Relaxed structures: Pcca BiGaO3(001) on P-43m Cu3TaS4(110)

3 cells of BiGaO3(001) on 2 of Cu3TaS4(110), with [100] along [001]; the film is strained by +0.6% and −0.1% in the plane and +0.0% along its normal. The learned potential PET-MAD placed the film on the substrate, for up to three pairs of terminations. DFT then relaxed up to 6 Å on each side of the interface, with the rest of the substrate held and the rest of the film rigid, and the same atoms of each slab alone.

The interface (24 Bi, 30 Cu, 24 Ga, 72 O, 40 S and 10 Ta atoms), relaxed in r2SCAN+rVV10:
200
Lattice="5.4481 0 0 0 15.4094 0 0 0 53.76" pbc="T T F"
S 4.171 4.212 7.165
S 4.171 11.917 7.165
Cu 2.97 6 7.616
Cu 2.97 13.704 7.616
S 1.366 2.035 9.024
Ta 2.741 3.852 8.98
S 1.366 9.74 9.024
Ta 2.741 11.557 8.98
Cu 0.016 3.923 9.078
Cu 0.016 11.628 9.078
S 1.402 5.798 9.165
S 1.402 13.502 9.165
Cu 2.653 1.918 10.941
S 4.036 3.804 10.896
Cu 2.653 9.622 10.941
S 4.036 11.508 10.896
Cu 2.778 5.724 11.017
S 4.054 7.703 11.015
Cu 2.778 13.429 11.017
S 4.054 15.408 11.015
Cu 0 0 12.895
Ta 2.724 0 12.895
S 1.391 1.885 12.895
S 1.391 5.819 12.895
Cu 0 7.705 12.895
Ta 2.724 7.705 12.895
S 1.391 9.59 12.895
S 1.391 13.524 12.895
S 4.057 0 14.78
Cu 2.724 1.926 14.821
Cu 2.724 5.779 14.821
S 4.057 7.705 14.78
Cu 2.724 9.631 14.821
Cu 2.724 13.483 14.821
S 4.057 3.852 14.862
S 4.057 11.557 14.862
S 1.391 1.967 16.747
Cu 0 3.852 16.747
Ta 2.724 3.852 16.747
S 1.391 5.738 16.747
S 1.391 9.672 16.747
Cu 0 11.557 16.747
Ta 2.724 11.557 16.747
S 1.391 13.443 16.747
S 4.057 3.852 18.633
S 4.057 11.557 18.633
S 4.057 0 18.714
Cu 2.724 1.926 18.673
Cu 2.724 5.779 18.673
S 4.057 7.705 18.714
Cu 2.724 9.631 18.673
Cu 2.724 13.483 18.673
Cu 0 0 20.6
Ta 2.724 0 20.6
S 1.391 1.885 20.6
S 1.391 5.819 20.6
Cu 0 7.705 20.6
Ta 2.724 7.705 20.6
S 1.391 9.59 20.6
S 1.391 13.524 20.6
Cu 2.761 9.6 22.43
S 4.096 11.496 22.409
Cu 2.825 13.422 22.433
S 4.026 0.034 22.501
Cu 2.74 5.742 22.537
S 4.09 7.689 22.464
Cu 2.556 1.992 22.706
S 3.932 3.866 22.921
Cu 0.059 11.482 24.216
S 1.401 9.627 24.275
Ta 2.781 11.432 24.314
S 1.448 13.338 24.261
S 1.441 6.047 24.371
Cu 0.026 4.157 24.506
S 1.303 2.275 24.661
Ta 2.681 4.178 24.943
Cu 2.908 6.983 25.858
Cu 2.862 13.343 26.025
S 4.199 11.564 26.163
S 4.471 5.403 26.283
O 2.278 3.759 26.99
O 2.459 8.532 27.026
O 2.015 14.424 27.313
Bi 1.084 2.295 28.131
Ga 3.41 4.599 28.216
Bi 0.995 7.334 28.185
Ga 3.208 9.578 28.325
Bi 0.93 12.656 28.254
Ga 3.152 14.84 28.663
O 3.045 1.225 28.836
O 2.879 11.312 28.899
O 4.734 3.578 29.04
O 2.858 6.214 28.962
O 4.67 8.706 29.06
O 4.603 13.799 29.082
O 1.993 3.628 29.611
O 1.921 8.749 29.632
O 1.929 13.873 29.859
O 0.296 1.198 30.22
O 0.268 6.33 30.216
O 0.275 11.456 30.191
Bi 3.878 2.301 30.553
Bi 3.814 7.319 30.56
Bi 3.774 12.311 30.593
Ga 1.081 4.767 30.784
Ga 1.034 9.886 30.799
Ga 1.013 15.088 30.953
O 2.538 10.452 31.826
O 2.514 0.257 31.914
O 5.263 3.967 31.916
O 2.529 5.337 31.858
O 5.261 9.093 31.947
O 5.23 14.181 31.977
Ga 3.863 4.679 32.975
Ga 3.863 9.816 32.975
Ga 3.863 14.952 32.975
Bi 1.142 2.11 33.26
Bi 1.142 7.247 33.26
Bi 1.142 12.383 33.26
O 4.705 0.921 33.868
O 3.025 3.297 33.867
O 4.705 6.058 33.868
O 3.025 8.434 33.867
O 4.705 11.194 33.868
O 3.025 13.57 33.867
O 1.982 0.921 34.883
O 0.3 3.298 34.885
O 1.982 6.058 34.883
O 0.3 8.434 34.885
O 1.982 11.194 34.883
O 0.3 13.571 34.885
Bi 3.866 2.11 35.493
Bi 3.866 7.247 35.493
Bi 3.866 12.383 35.493
Ga 1.141 4.679 35.776
Ga 1.141 9.816 35.776
Ga 1.141 14.952 35.776
O 5.223 0.252 36.845
O 2.504 3.968 36.848
O 5.223 5.388 36.845
O 2.504 9.105 36.848
O 5.223 10.525 36.845
O 2.504 14.241 36.848
Ga 3.864 4.68 37.92
Ga 3.864 9.816 37.92
Ga 3.864 14.953 37.92
Bi 1.143 2.11 38.196
Bi 1.143 7.247 38.196
Bi 1.143 12.383 38.196
O 3.028 0.935 38.802
O 4.703 3.29 38.804
O 3.028 6.072 38.802
O 4.703 8.426 38.804
O 3.028 11.208 38.802
O 4.703 13.563 38.804
O 0.303 0.934 39.828
O 1.977 3.29 39.827
O 0.303 6.071 39.828
O 1.977 8.427 39.827
O 0.303 11.207 39.828
O 1.977 13.563 39.827
Bi 3.865 2.114 40.435
Bi 3.865 7.25 40.435
Bi 3.865 12.387 40.435
Ga 1.139 4.68 40.71
Ga 1.139 9.816 40.71
Ga 1.139 14.953 40.71
O 2.512 0.284 41.751
O 5.251 3.996 41.814
O 2.512 5.421 41.751
O 5.251 9.133 41.814
O 2.512 10.557 41.751
O 5.251 14.269 41.814
Ga 3.763 4.567 42.822
Ga 3.763 9.703 42.822
Ga 3.763 14.84 42.822
Bi 1.159 2.036 43.17
Bi 1.159 7.172 43.17
Bi 1.159 12.309 43.17
O 3.067 2.998 43.474
O 3.067 8.134 43.474
O 3.067 13.271 43.474
O 4.661 0.598 43.966
O 4.661 5.735 43.966
O 4.661 10.871 43.966
O 1.947 0.613 44.669
O 1.947 5.75 44.669
O 1.947 10.886 44.669
O 0.3 3.038 44.931
O 0.3 8.175 44.931
O 0.3 13.311 44.931
Ga 0.443 4.832 45.251
Ga 0.443 9.969 45.251
Ga 0.443 15.105 45.251
Bi 3.786 1.852 45.58
Bi 3.786 6.989 45.58
Bi 3.786 12.125 45.58
O 4.908 0.388 46.594
O 4.908 5.525 46.594
O 4.908 10.661 46.594

The strained slab of Pcca BiGaO3(001) alone (24 Bi, 24 Ga and 72 O atoms), relaxed in r2SCAN+rVV10:
120
Lattice="5.4481 0 0 0 15.4094 0 0 0 33.6" pbc="T T F"
O 2.195 3.874 7.066
O 2.195 9.011 7.067
O 2.195 14.146 7.065
Bi 1.091 2.392 8.07
Bi 1.09 7.529 8.069
Bi 1.09 12.665 8.069
Ga 3.19 4.551 8.406
Ga 3.19 9.688 8.406
Ga 3.189 14.823 8.405
O 3.043 1.21 8.719
O 3.043 6.347 8.719
O 3.043 11.484 8.719
O 4.698 3.631 8.971
O 4.698 8.768 8.971
O 4.697 13.903 8.971
O 1.971 3.646 9.69
O 1.971 8.783 9.69
O 1.971 13.918 9.69
O 0.366 1.243 10.158
O 0.367 6.38 10.158
O 0.367 11.517 10.158
Bi 3.917 2.208 10.476
Bi 3.917 7.345 10.476
Bi 3.917 12.481 10.476
Ga 1.069 4.821 10.825
Ga 1.069 9.958 10.825
Ga 1.069 15.094 10.825
O 2.556 0.259 11.825
O 2.556 5.395 11.825
O 2.556 10.532 11.825
O 5.258 3.969 11.882
O 5.258 9.105 11.882
O 5.258 14.242 11.882
Ga 3.889 4.708 12.929
Ga 3.889 9.845 12.929
Ga 3.889 14.981 12.929
Bi 1.168 2.139 13.213
Bi 1.168 7.276 13.213
Bi 1.168 12.412 13.213
O 4.731 0.951 13.821
O 3.05 3.326 13.82
O 4.731 6.087 13.821
O 3.05 8.463 13.82
O 4.731 11.223 13.821
O 3.05 13.599 13.82
O 2.008 0.951 14.836
O 0.326 3.327 14.839
O 2.008 6.087 14.836
O 0.326 8.463 14.839
O 2.008 11.223 14.836
O 0.326 13.6 14.839
Bi 3.892 2.139 15.446
Bi 3.892 7.276 15.446
Bi 3.892 12.412 15.446
Ga 1.167 4.708 15.73
Ga 1.167 9.845 15.73
Ga 1.167 14.981 15.73
O 5.249 0.281 16.798
O 2.53 3.997 16.801
O 5.249 5.417 16.798
O 2.53 9.134 16.801
O 5.249 10.554 16.798
O 2.53 14.27 16.801
Ga 3.89 4.709 17.873
Ga 3.89 9.845 17.873
Ga 3.89 14.982 17.873
Bi 1.169 2.139 18.15
Bi 1.169 7.276 18.15
Bi 1.169 12.412 18.15
O 3.054 0.964 18.756
O 4.729 3.319 18.757
O 3.054 6.101 18.756
O 4.729 8.455 18.757
O 3.054 11.237 18.756
O 4.729 13.592 18.757
O 0.329 0.964 19.782
O 2.003 3.319 19.78
O 0.329 6.1 19.782
O 2.003 8.456 19.78
O 0.329 11.236 19.782
O 2.003 13.592 19.78
Bi 3.891 2.143 20.388
Bi 3.891 7.279 20.388
Bi 3.891 12.416 20.388
Ga 1.165 4.709 20.664
Ga 1.165 9.845 20.664
Ga 1.165 14.982 20.664
O 2.538 0.313 21.704
O 2.538 5.45 21.704
O 2.538 10.586 21.704
O 5.277 4.025 21.767
O 5.277 9.162 21.767
O 5.277 14.298 21.767
Ga 3.789 4.596 22.775
Ga 3.789 9.732 22.775
Ga 3.789 14.869 22.775
Bi 1.185 2.065 23.123
Bi 1.185 7.201 23.123
Bi 1.185 12.338 23.123
O 3.093 3.027 23.427
O 3.093 8.164 23.427
O 3.093 13.3 23.427
O 4.687 0.627 23.919
O 4.687 5.764 23.919
O 4.687 10.9 23.919
O 1.973 0.642 24.623
O 1.973 5.779 24.623
O 1.973 10.915 24.623
O 0.326 3.067 24.885
O 0.326 8.204 24.885
O 0.326 13.34 24.885
Ga 0.469 4.861 25.205
Ga 0.469 9.998 25.205
Ga 0.469 15.134 25.205
Bi 3.812 1.881 25.534
Bi 3.812 7.018 25.534
Bi 3.812 12.154 25.534
O 4.934 0.417 26.548
O 4.934 5.554 26.548
O 4.934 10.69 26.548
